Relaxed structures from a DFT study of the reaction O-Hf(NMe2)3* + H2O → O-Hf(NMe2)2(OH)* + HNMe2 (co-reactant's ligand exchange; following O-H* + Hf(NMe2)4 → O-Hf(NMe2)3* + HNMe2; the grafted Hf is bonded to two O and one OH of the surface) on hydroxylated monoclinic ZrO2(001), with 7.5 bridging OH per nm²

They can include metastable forms and reference structures, such as a clean host or a free molecule. Learned potentials proposed many of the starting structures, and made any amorphous part.

A slab (C4H28HfN2O73Zr32), relaxed in r2SCAN+rVV10 with the first 36 atoms held:
140
Lattice="10.2553 0 0 0 10.4642 0 0 0 30" pbc="T T F"
H 3.344 1.965 6.001
H 8.471 1.965 6.001
H 3.344 7.197 6
H 8.47 7.197 6.002
O 3.894 1.322 6.456
O 9.021 1.323 6.457
O 3.894 6.554 6.456
O 9.021 6.554 6.456
H 0.603 0.282 6.557
H 5.73 0.278 6.562
H 0.602 5.511 6.561
H 5.73 5.51 6.561
O 4.349 3.903 6.783
O 9.478 3.904 6.783
O 4.349 9.136 6.783
O 9.477 9.136 6.783
O 1.222 0.825 7.076
O 6.349 0.824 7.078
O 1.222 6.057 7.077
O 6.349 6.056 7.077
Zr 3.026 5.014 7.702
Zr 8.153 5.014 7.702
Zr 3.026 10.246 7.702
Zr 8.154 10.246 7.702
Zr 5.121 2.435 7.93
Zr 10.249 2.435 7.93
Zr 5.122 7.667 7.93
Zr 10.249 7.667 7.93
O 1.74 3.493 8.247
O 6.868 3.492 8.246
O 1.74 8.725 8.247
O 6.868 8.724 8.246
O 3.649 1.244 9.036
O 8.777 1.244 9.037
O 3.649 6.476 9.036
O 8.777 6.476 9.036
O 4.07 3.925 9.346
O 9.195 3.924 9.342
O 4.068 9.156 9.337
O 9.196 9.154 9.336
O 0.866 1.635 9.837
O 5.988 1.642 9.842
O 0.862 6.867 9.836
O 5.988 6.872 9.851
Zr 2.495 2.8 10.241
Zr 7.618 2.807 10.244
Zr 2.495 8.03 10.235
Zr 7.626 8.033 10.241
Zr 4.758 0.226 10.67
Zr 9.886 0.224 10.671
Zr 4.768 5.453 10.686
Zr 9.886 5.457 10.673
O 1.318 4.288 10.988
O 6.447 4.288 11.007
O 1.304 9.503 10.996
O 6.437 9.513 10.989
O 3.19 1.34 11.624
O 8.313 1.342 11.628
O 3.193 6.574 11.63
O 8.317 6.568 11.635
O 3.66 3.882 11.944
O 8.791 3.887 11.934
O 3.654 9.119 11.917
O 8.784 9.11 11.919
O 0.405 0.935 12.542
O 0.418 6.171 12.547
O 5.533 0.929 12.555
O 5.527 6.152 12.591
Zr 2.087 4.989 12.872
Zr 7.24 4.999 12.915
Zr 2.086 10.231 12.873
Zr 7.218 10.219 12.872
Zr 4.36 2.412 13.317
Zr 9.46 2.416 13.303
Zr 9.464 7.637 13.315
Zr 4.339 7.668 13.296
O 0.894 3.531 13.653
O 6.024 3.546 13.685
O 0.858 8.811 13.714
O 5.995 8.786 13.679
O 2.783 1.277 14.213
O 7.892 1.291 14.221
O 2.759 6.524 14.225
O 7.909 6.534 14.242
O 3.201 9.21 14.504
O 8.33 9.208 14.497
O 3.22 3.963 14.556
O 8.373 3.98 14.55
O 5.102 1.748 15.309
O 10.234 1.68 15.26
O 5.022 7.032 15.325
O 10.226 6.976 15.28
Zr 1.645 2.803 15.589
Zr 6.872 2.783 15.607
Zr 1.703 8.025 15.58
Zr 6.834 8.001 15.613
Zr 3.844 5.457 15.81
Zr 3.802 0.248 15.857
Zr 8.926 0.193 15.852
Zr 8.989 5.459 15.998
O 0.534 4.309 16.39
O 5.627 4.449 16.35
O 0.5 9.625 16.444
O 5.627 9.666 16.434
H 6.262 5.095 16.745
O 7.598 1.283 16.785
O 2.562 1.446 16.803
O 2.416 6.483 16.811
O 7.415 6.48 16.752
H 6.254 10.267 16.882
H 1.096 10.108 17.038
O 8.014 3.865 17.12
O 2.924 9.126 17.068
O 8.114 9.062 17.072
O 3.008 4.046 17.277
H 8.728 8.425 17.455
H 3.411 3.249 17.642
H 3.457 8.534 17.606
H 8.451 3.241 17.703
H 10.083 2.424 17.908
O 9.809 6.127 17.985
Hf 1.367 5.125 18.217
H 9.088 6.22 18.614
H 4.152 6.623 18.87
H 0.721 1.406 19.038
C 0.126 2.33 18.957
N 0.885 3.489 19.387
H 9.472 2.181 19.561
N 2.261 6.244 19.699
C 3.541 6.904 19.734
H 3.442 8.004 19.742
H 4.118 6.636 20.633
H 2.014 2.316 20.736
C 1.405 3.233 20.72
H 0.486 6.104 20.822
C 1.452 6.619 20.842
H 1.254 7.702 20.863
H 2.029 4.058 21.058
H 0.593 3.088 21.45
H 1.935 6.357 21.796

A slab (C4H28HfN2O73Zr32), relaxed in r2SCAN+rVV10 with the first 36 atoms held:
140
Lattice="10.2553 0 0 0 10.4642 0 0 0 30" pbc="T T F"
H 3.344 1.965 6.001
H 8.471 1.965 6.001
H 3.344 7.197 6
H 8.47 7.197 6.002
O 3.894 1.322 6.456
O 9.021 1.323 6.457
O 3.894 6.554 6.456
O 9.021 6.554 6.456
H 0.603 0.282 6.557
H 5.73 0.278 6.562
H 0.602 5.511 6.561
H 5.73 5.51 6.561
O 4.349 3.903 6.783
O 9.478 3.904 6.783
O 4.349 9.136 6.783
O 9.477 9.136 6.783
O 1.222 0.825 7.076
O 6.349 0.824 7.078
O 1.222 6.057 7.077
O 6.349 6.056 7.077
Zr 3.026 5.014 7.702
Zr 8.153 5.014 7.702
Zr 3.026 10.246 7.702
Zr 8.154 10.246 7.702
Zr 5.121 2.435 7.93
Zr 10.249 2.435 7.93
Zr 5.122 7.667 7.93
Zr 10.249 7.667 7.93
O 1.74 3.493 8.247
O 6.868 3.492 8.246
O 1.74 8.725 8.247
O 6.868 8.724 8.246
O 3.649 1.244 9.036
O 8.777 1.244 9.037
O 3.649 6.476 9.036
O 8.777 6.476 9.036
O 4.07 3.925 9.346
O 9.195 3.924 9.342
O 4.068 9.156 9.337
O 9.197 9.154 9.336
O 0.865 1.635 9.837
O 5.988 1.642 9.842
O 0.862 6.867 9.836
O 5.988 6.872 9.851
Zr 2.496 2.799 10.241
Zr 7.618 2.807 10.244
Zr 2.495 8.03 10.235
Zr 7.626 8.033 10.241
Zr 4.758 0.225 10.67
Zr 9.886 0.223 10.671
Zr 4.769 5.453 10.686
Zr 9.886 5.457 10.672
O 1.318 4.288 10.988
O 6.447 4.288 11.006
O 1.304 9.503 10.996
O 6.438 9.513 10.989
O 3.19 1.339 11.624
O 8.313 1.341 11.628
O 3.193 6.573 11.63
O 8.317 6.568 11.635
O 3.66 3.881 11.943
O 8.791 3.886 11.934
O 3.654 9.118 11.917
O 8.784 9.109 11.919
O 0.405 0.935 12.542
O 0.419 6.171 12.548
O 5.533 0.928 12.555
O 5.527 6.151 12.592
Zr 2.087 4.989 12.872
Zr 7.24 4.999 12.915
Zr 2.087 10.231 12.873
Zr 7.218 10.218 12.872
Zr 4.36 2.411 13.316
Zr 9.46 2.415 13.302
Zr 9.464 7.637 13.314
Zr 4.34 7.667 13.297
O 0.894 3.531 13.653
O 6.025 3.545 13.683
O 0.858 8.81 13.714
O 5.996 8.785 13.678
O 2.783 1.277 14.213
O 7.893 1.29 14.22
O 2.758 6.524 14.227
O 7.91 6.534 14.242
O 8.373 3.98 14.55
O 3.201 9.21 14.503
O 8.331 9.207 14.496
O 3.22 3.963 14.555
O 5.103 1.748 15.308
O 10.235 1.679 15.262
O 5.022 7.033 15.325
O 10.227 6.975 15.281
Zr 1.645 2.803 15.589
Zr 6.873 2.782 15.606
Zr 1.703 8.025 15.58
Zr 6.834 8 15.613
Zr 3.845 5.457 15.81
Zr 3.803 0.248 15.856
Zr 8.927 0.193 15.852
Zr 8.989 5.459 15.998
O 5.629 4.449 16.347
O 0.535 4.309 16.391
O 0.5 9.624 16.445
O 5.629 9.667 16.433
H 6.263 5.095 16.744
O 7.598 1.281 16.784
O 2.565 1.448 16.804
O 2.419 6.484 16.813
O 7.415 6.48 16.752
H 6.256 10.271 16.877
H 1.097 10.107 17.038
O 8.013 3.863 17.119
O 2.924 9.127 17.067
O 8.115 9.061 17.071
O 3.011 4.047 17.276
H 8.73 8.425 17.453
H 3.411 3.249 17.641
H 3.453 8.537 17.611
H 8.449 3.238 17.703
H 10.089 2.427 17.914
O 9.808 6.124 17.985
Hf 1.369 5.13 18.216
H 9.091 6.228 18.615
H 4.129 6.678 18.871
H 0.733 1.409 19.038
C 0.137 2.332 18.961
N 0.896 3.491 19.388
H 9.486 2.183 19.569
N 2.248 6.257 19.702
C 3.518 6.936 19.742
H 3.402 8.033 19.766
H 4.102 6.664 20.634
H 2.041 2.32 20.726
C 1.427 3.233 20.717
H 0.479 6.077 20.829
C 1.435 6.611 20.848
H 1.214 7.69 20.873
H 2.049 4.061 21.053
H 0.62 3.081 21.451
H 1.925 6.356 21.8

A slab (C4H28HfN2O73Zr32), relaxed in r2SCAN+rVV10 with the first 36 atoms held:
140
Lattice="10.2553 0 0 0 10.4642 0 0 0 30" pbc="T T F"
H 3.344 1.965 6.001
H 8.471 1.965 6.001
H 3.344 7.197 6
H 8.47 7.197 6.002
O 3.894 1.322 6.456
O 9.021 1.323 6.457
O 3.894 6.554 6.456
O 9.021 6.554 6.456
H 0.603 0.282 6.557
H 5.73 0.278 6.562
H 0.602 5.511 6.561
H 5.73 5.51 6.561
O 4.349 3.903 6.783
O 9.478 3.904 6.783
O 4.349 9.136 6.783
O 9.477 9.136 6.783
O 1.222 0.825 7.076
O 6.349 0.824 7.078
O 1.222 6.057 7.077
O 6.349 6.056 7.077
Zr 3.026 5.014 7.702
Zr 8.153 5.014 7.702
Zr 3.026 10.246 7.702
Zr 8.154 10.246 7.702
Zr 5.121 2.435 7.93
Zr 10.249 2.435 7.93
Zr 5.122 7.667 7.93
Zr 10.249 7.667 7.93
O 1.74 3.493 8.247
O 6.868 3.492 8.246
O 1.74 8.725 8.247
O 6.868 8.724 8.246
O 3.649 1.244 9.036
O 8.777 1.244 9.037
O 3.649 6.476 9.036
O 8.777 6.476 9.036
O 4.067 3.924 9.348
O 9.195 3.924 9.349
O 4.071 9.157 9.329
O 9.196 9.155 9.333
O 0.863 1.637 9.832
O 5.99 1.641 9.84
O 0.864 6.862 9.842
O 5.989 6.868 9.85
Zr 2.49 2.801 10.244
Zr 2.499 8.028 10.23
Zr 7.627 8.031 10.236
Zr 7.617 2.808 10.25
Zr 4.756 0.227 10.665
Zr 9.878 0.229 10.668
Zr 4.772 5.448 10.687
Zr 9.898 5.45 10.684
O 1.315 4.272 11.021
O 6.446 4.28 11.017
O 1.303 9.513 10.978
O 6.43 9.51 10.988
O 3.185 1.336 11.615
O 8.309 1.342 11.629
O 3.192 6.565 11.628
O 8.321 6.561 11.631
O 3.652 9.109 11.891
O 8.772 9.105 11.907
O 3.663 3.879 11.951
O 8.791 3.888 11.954
O 0.408 0.955 12.534
O 5.522 0.933 12.559
O 5.529 6.145 12.586
O 0.416 6.16 12.57
Zr 2.086 10.242 12.836
Zr 2.107 4.996 12.911
Zr 7.244 4.998 12.936
Zr 7.206 10.219 12.866
Zr 4.365 2.432 13.328
Zr 9.463 2.426 13.321
Zr 9.426 7.618 13.298
Zr 4.341 7.658 13.279
O 6.047 3.532 13.703
O 0.89 3.554 13.721
O 0.832 8.803 13.666
O 5.976 8.799 13.69
O 2.796 1.291 14.193
O 7.884 1.292 14.216
O 2.782 6.556 14.227
O 7.854 6.551 14.218
O 3.185 9.224 14.438
O 8.32 9.2 14.474
O 3.244 4.008 14.567
O 8.396 3.995 14.601
O 10.223 1.658 15.25
O 5.079 1.746 15.35
O 5.046 7.013 15.329
O 10.145 6.984 15.301
Zr 1.648 8.044 15.496
Zr 1.691 2.701 15.571
Zr 6.874 2.767 15.613
Zr 6.868 7.958 15.595
Zr 3.833 0.158 15.823
Zr 8.926 0.175 15.829
Zr 3.879 5.501 15.917
Zr 9.053 5.415 16.133
O 5.638 4.406 16.385
O 5.65 9.63 16.428
O 0.517 9.664 16.41
O 0.542 4.113 16.627
O 2.13 6.419 16.65
O 2.429 1.164 16.749
O 7.619 1.269 16.789
H 6.269 5.04 16.8
O 7.48 6.439 16.777
H 1.171 10.31 16.769
H 6.275 10.222 16.887
O 2.99 8.951 16.974
O 8.101 9.048 17.032
O 2.963 3.672 17.088
O 8.016 3.799 17.168
H 3.622 3.124 17.523
H 8.526 3.074 17.543
H 3.538 8.321 17.454
H 8.639 8.434 17.536
Hf 1.679 5.073 18.081
O 3.824 5.866 18.139
H 0.29 8.006 18.065
N 9.953 5.976 18.364
H 4.469 5.395 18.676
C 10.104 7.357 18.823
H 9.134 7.779 19.132
H 0.875 2.734 19.247
H 9.175 4.207 19.257
C 9.167 5.286 19.399
H 8.12 5.614 19.37
H 0.484 7.422 19.724
N 1.982 4.377 19.979
C 1.38 3.071 20.166
H 2.133 2.303 20.399
H 9.578 5.494 20.396
H 3.214 5.769 20.929
H 0.626 3.061 20.967
C 2.741 4.805 21.127
H 3.531 4.083 21.387
H 2.107 4.919 22.019
